Relaxed structures from a DFT study of cyclo[CH(CH3)CH2CH2CH2CH2] adsorbed on Si-terminated ZrSi2(021) (axes c < a < b)

They can include metastable forms and reference structures, such as a clean host or a free molecule. Learned potentials proposed many of the starting structures, and made any amorphous part.

A slab (C6H12Si36Zr18), relaxed in rev-vdW-DF2 with the first 30 atoms held:
72
Lattice="9.9472 0 0 -3.7619 9.2084 0 0 0 27.5" pbc="T T F"
Si 2.498 0.55 6
Si 4.559 3.619 6
Si 6.621 6.689 6
Si 7.399 1.712 6.352
Si -0.487 4.781 6.352
Si 1.575 7.851 6.352
Zr 9.669 0.187 7.045
Zr 1.783 3.256 7.045
Zr 3.845 6.326 7.045
Zr 4.782 1.242 7.301
Zr 6.844 4.311 7.301
Zr -1.041 7.381 7.301
Si -0.833 2.787 7.993
Si 1.229 5.856 7.993
Si 3.291 8.926 7.993
Si 2.007 0.879 8.345
Si 4.068 3.949 8.345
Si 6.13 7.018 8.345
Si 5.917 2.707 9.291
Si -1.969 5.777 9.291
Si 0.093 8.846 9.291
Si 8.756 0.8 9.642
Si 0.871 3.869 9.642
Si 2.932 6.939 9.642
Zr 3.141 2.345 10.335
Zr 5.202 5.414 10.335
Zr -2.683 8.484 10.335
Zr 6.14 0.33 10.591
Zr 8.202 3.4 10.591
Zr 0.316 6.469 10.591
Si 0.515 1.881 11.281
Si 2.576 4.951 11.284
Si 4.638 8.021 11.278
Si 5.395 3.058 11.663
Si -2.489 6.127 11.663
Si -0.429 9.195 11.664
Si 7.224 1.83 12.596
Si -0.659 4.898 12.591
Si 1.401 7.965 12.593
Si 2.257 2.936 13.007
Si 4.322 6.012 13
Si -3.566 9.071 13.003
Zr 4.56 1.392 13.638
Zr 6.62 4.461 13.638
Zr -1.262 7.529 13.642
Zr -0.394 2.491 13.876
Zr 1.668 5.56 13.891
Zr 3.729 8.631 13.87
Si 1.816 0.995 14.517
Si 3.895 4.077 14.503
Si 5.935 7.145 14.537
Si 7.024 1.963 14.936
Si -0.873 5.034 14.924
Si 1.202 8.109 14.928
H 1.783 5.267 16.655
H 0.482 2.835 16.889
H 2.745 2.408 17.05
H 3.871 4.455 17.573
H -0.357 4.907 17.813
C 1.826 5.246 17.775
C 0.834 3.042 17.919
H 2.909 7.133 17.893
C 2.375 2.866 17.983
H 1.14 7.305 17.983
C 2.957 4.286 18.167
C 0.572 4.515 18.264
C 1.989 6.669 18.282
H 0.294 2.346 18.577
H 2.679 2.197 18.801
H 3.219 4.465 19.224
H 0.481 4.651 19.357
H 2.044 6.678 19.383

A slab (C6H12Si36Zr18), relaxed in rev-vdW-DF2 with the first 30 atoms held:
72
Lattice="9.9472 0 0 -3.7619 9.2084 0 0 0 27.5" pbc="T T F"
Si 2.498 0.55 6
Si 4.559 3.619 6
Si 6.621 6.689 6
Si 7.399 1.712 6.352
Si -0.487 4.781 6.352
Si 1.575 7.851 6.352
Zr 9.669 0.187 7.045
Zr 1.783 3.256 7.045
Zr 3.845 6.326 7.045
Zr 4.782 1.242 7.301
Zr 6.844 4.311 7.301
Zr -1.041 7.381 7.301
Si -0.833 2.787 7.993
Si 1.229 5.856 7.993
Si 3.291 8.926 7.993
Si 2.007 0.879 8.345
Si 4.068 3.949 8.345
Si 6.13 7.018 8.345
Si 5.917 2.707 9.291
Si -1.969 5.777 9.291
Si 0.093 8.846 9.291
Si 8.756 0.8 9.642
Si 0.871 3.869 9.642
Si 2.932 6.939 9.642
Zr 3.141 2.345 10.335
Zr 5.202 5.414 10.335
Zr -2.683 8.484 10.335
Zr 6.14 0.33 10.591
Zr 8.202 3.4 10.591
Zr 0.316 6.469 10.591
Si 0.514 1.881 11.278
Si 2.576 4.951 11.277
Si 4.639 8.021 11.277
Si 5.394 3.059 11.665
Si -2.492 6.132 11.67
Si -0.434 9.196 11.67
Si 7.221 1.832 12.597
Si -0.663 4.901 12.592
Si 1.397 7.969 12.592
Si 2.261 2.941 12.998
Si 4.313 6.002 12.991
Si -3.561 9.079 13.007
Zr 4.559 1.391 13.644
Zr 6.621 4.463 13.644
Zr -1.264 7.529 13.663
Zr -0.393 2.492 13.866
Zr 1.668 5.562 13.871
Zr 3.73 8.631 13.864
Si 1.822 1.026 14.524
Si 3.879 4.08 14.53
Si 5.923 7.134 14.505
Si 7.027 1.962 14.937
Si -0.855 5.024 14.93
Si 1.21 8.103 14.93
H -1.66 7.703 16.581
H 6.94 5.466 17.074
H -3.589 8.915 17.215
H 2.981 0.625 17.559
H 5.126 6.905 17.612
C -1.714 7.865 17.686
H 0.369 8.501 17.83
H -0.746 5.896 17.941
C -3.154 8.307 18.025
C 6.99 5.846 18.111
C -0.641 8.87 18.076
C -1.585 6.487 18.347
C 5.987 7.007 18.291
H 6.785 4.993 18.775
H -3.137 8.945 18.924
H -0.672 9.061 19.161
H 5.585 7.009 19.316
H -1.402 6.617 19.429

A slab (C6H12Si36Zr18), relaxed in rev-vdW-DF2 with the first 30 atoms held:
72
Lattice="9.9472 0 0 -3.7619 9.2084 0 0 0 27.5" pbc="T T F"
Si 2.498 0.55 6
Si 4.559 3.619 6
Si 6.621 6.689 6
Si 7.399 1.712 6.352
Si -0.487 4.781 6.352
Si 1.575 7.851 6.352
Zr 9.669 0.187 7.045
Zr 1.783 3.256 7.045
Zr 3.845 6.326 7.045
Zr 4.782 1.242 7.301
Zr 6.844 4.311 7.301
Zr -1.041 7.381 7.301
Si -0.833 2.787 7.993
Si 1.229 5.856 7.993
Si 3.291 8.926 7.993
Si 2.007 0.879 8.345
Si 4.068 3.949 8.345
Si 6.13 7.018 8.345
Si 5.917 2.707 9.291
Si -1.969 5.777 9.291
Si 0.093 8.846 9.291
Si 8.756 0.8 9.642
Si 0.871 3.869 9.642
Si 2.932 6.939 9.642
Zr 3.141 2.345 10.335
Zr 5.202 5.414 10.335
Zr -2.683 8.484 10.335
Zr 6.14 0.33 10.591
Zr 8.202 3.4 10.591
Zr 0.316 6.469 10.591
Si 0.515 1.883 11.277
Si 2.576 4.951 11.278
Si 4.637 8.02 11.278
Si 5.39 3.058 11.669
Si -2.492 6.128 11.665
Si -0.43 9.201 11.669
Si 7.22 1.83 12.593
Si -0.664 4.901 12.597
Si 1.398 7.971 12.595
Si 2.262 2.942 13.006
Si 4.322 6.011 12.998
Si -3.573 9.072 12.991
Zr 6.62 4.461 13.644
Zr -1.265 7.533 13.644
Zr 4.559 1.392 13.661
Zr -0.394 2.492 13.865
Zr 1.668 5.562 13.868
Zr 3.728 8.632 13.872
Si 1.8 0.997 14.503
Si 3.883 4.096 14.525
Si 5.939 7.15 14.53
Si 7.031 1.964 14.931
Si -0.859 5.032 14.937
Si 1.204 8.096 14.934
H 4.097 1.588 16.615
H -1.141 8.645 17.095
H 2.22 2.893 17.208
H 0.873 0.964 17.631
H 5.067 3.675 17.596
C 4.034 1.759 17.717
H 6.145 2.288 17.888
C 2.614 2.277 18.032
H 1.13 8.95 17.994
C 5.152 2.709 18.119
C -1.081 9.019 18.134
C 1.74 1.023 18.308
C 4.081 0.378 18.385
H -1.339 8.177 18.793
H 2.652 2.928 18.922
H 5.115 2.907 19.203
H 1.342 1.052 19.334
H 4.257 0.503 19.47

A slab (C6H12Si36Zr18), relaxed in rev-vdW-DF2 with the first 30 atoms held:
72
Lattice="9.9472 0 0 -3.7619 9.2084 0 0 0 27.5" pbc="T T F"
Si 2.498 0.55 6
Si 4.559 3.619 6
Si 6.621 6.689 6
Si 7.399 1.712 6.352
Si -0.487 4.781 6.352
Si 1.575 7.851 6.352
Zr 9.669 0.187 7.045
Zr 1.783 3.256 7.045
Zr 3.845 6.326 7.045
Zr 4.782 1.242 7.301
Zr 6.844 4.311 7.301
Zr -1.041 7.381 7.301
Si -0.833 2.787 7.993
Si 1.229 5.856 7.993
Si 3.291 8.926 7.993
Si 2.007 0.879 8.345
Si 4.068 3.949 8.345
Si 6.13 7.018 8.345
Si 5.917 2.707 9.291
Si -1.969 5.777 9.291
Si 0.093 8.846 9.291
Si 8.756 0.8 9.642
Si 0.871 3.869 9.642
Si 2.932 6.939 9.642
Zr 3.141 2.345 10.335
Zr 5.202 5.414 10.335
Zr -2.683 8.484 10.335
Zr 6.14 0.33 10.591
Zr 8.202 3.4 10.591
Zr 0.316 6.469 10.591
Si 0.514 1.881 11.28
Si 2.576 4.952 11.286
Si 4.639 8.021 11.28
Si 5.395 3.058 11.662
Si -2.489 6.128 11.663
Si -0.429 9.195 11.663
Si 7.224 1.83 12.596
Si -0.657 4.898 12.589
Si 1.402 7.965 12.595
Si 2.255 2.935 13.002
Si 4.321 6.012 13.004
Si -3.562 9.074 13.008
Zr 4.559 1.393 13.637
Zr 6.62 4.462 13.636
Zr -1.26 7.529 13.643
Zr -0.394 2.492 13.871
Zr 1.667 5.56 13.897
Zr 3.73 8.633 13.87
Si 1.819 1.008 14.531
Si 3.894 4.064 14.499
Si 5.938 7.146 14.535
Si 7.025 1.964 14.935
Si -0.875 5.033 14.921
Si 1.199 8.113 14.929
H 1.886 5.408 16.536
H 0.652 3.067 16.987
H 4.141 6.042 17.371
H 3 3.445 17.462
C 2.066 5.435 17.645
H 3.014 7.397 17.596
H -0.979 4.563 17.782
H 0.224 6.634 17.765
C 3.237 6.365 17.912
C 0.86 3.381 18.026
C 2.269 3.983 18.088
C 0.745 5.837 18.32
C -0.09 4.535 18.434
H 0.742 2.487 18.654
H 3.47 6.384 18.989
H 2.653 3.976 19.125
H 0.968 6.242 19.321
H -0.464 4.399 19.459

A slab (C6H12Si36Zr18), relaxed in rev-vdW-DF2 with the first 30 atoms held:
72
Lattice="9.9472 0 0 -3.7619 9.2084 0 0 0 27.5" pbc="T T F"
Si 2.498 0.55 6
Si 4.559 3.619 6
Si 6.621 6.689 6
Si 7.399 1.712 6.352
Si -0.487 4.781 6.352
Si 1.575 7.851 6.352
Zr 9.669 0.187 7.045
Zr 1.783 3.256 7.045
Zr 3.845 6.326 7.045
Zr 4.782 1.242 7.301
Zr 6.844 4.311 7.301
Zr -1.041 7.381 7.301
Si -0.833 2.787 7.993
Si 1.229 5.856 7.993
Si 3.291 8.926 7.993
Si 2.007 0.879 8.345
Si 4.068 3.949 8.345
Si 6.13 7.018 8.345
Si 5.917 2.707 9.291
Si -1.969 5.777 9.291
Si 0.093 8.846 9.291
Si 8.756 0.8 9.642
Si 0.871 3.869 9.642
Si 2.932 6.939 9.642
Zr 3.141 2.345 10.335
Zr 5.202 5.414 10.335
Zr -2.683 8.484 10.335
Zr 6.14 0.33 10.591
Zr 8.202 3.4 10.591
Zr 0.316 6.469 10.591
Si 0.515 1.881 11.278
Si 2.576 4.951 11.278
Si 4.638 8.021 11.278
Si 5.393 3.059 11.666
Si -2.492 6.132 11.669
Si -0.433 9.196 11.669
Si 7.221 1.832 12.596
Si -0.663 4.9 12.59
Si 1.398 7.97 12.593
Si 2.261 2.942 12.998
Si 4.319 6.004 13
Si -3.565 9.077 13
Zr 4.559 1.392 13.643
Zr 6.622 4.463 13.643
Zr -1.264 7.531 13.662
Zr -0.394 2.491 13.866
Zr 1.667 5.563 13.871
Zr 3.731 8.632 13.867
Si 1.817 1.019 14.518
Si 3.877 4.078 14.531
Si 5.931 7.146 14.52
Si 7.026 1.964 14.936
Si -0.855 5.023 14.927
Si 1.211 8.103 14.93
H -1.468 7.731 16.629
H 6.713 5.782 17.111
H 2.224 0.827 17.61
H 3.879 0.178 17.662
H 0.261 6.461 17.688
C -1.44 7.859 17.739
H 6.315 8.116 17.689
H -1.302 4.654 17.878
C 2.857 0.04 18.051
C 6.965 6.052 18.152
C -0.603 6.708 18.327
C -2.856 7.576 18.256
C -1.576 5.513 18.512
H 6.171 5.636 18.789
H 2.889 0.2 19.141
H -0.193 7.024 19.301
H -2.929 7.901 19.311
H -1.549 5.151 19.55
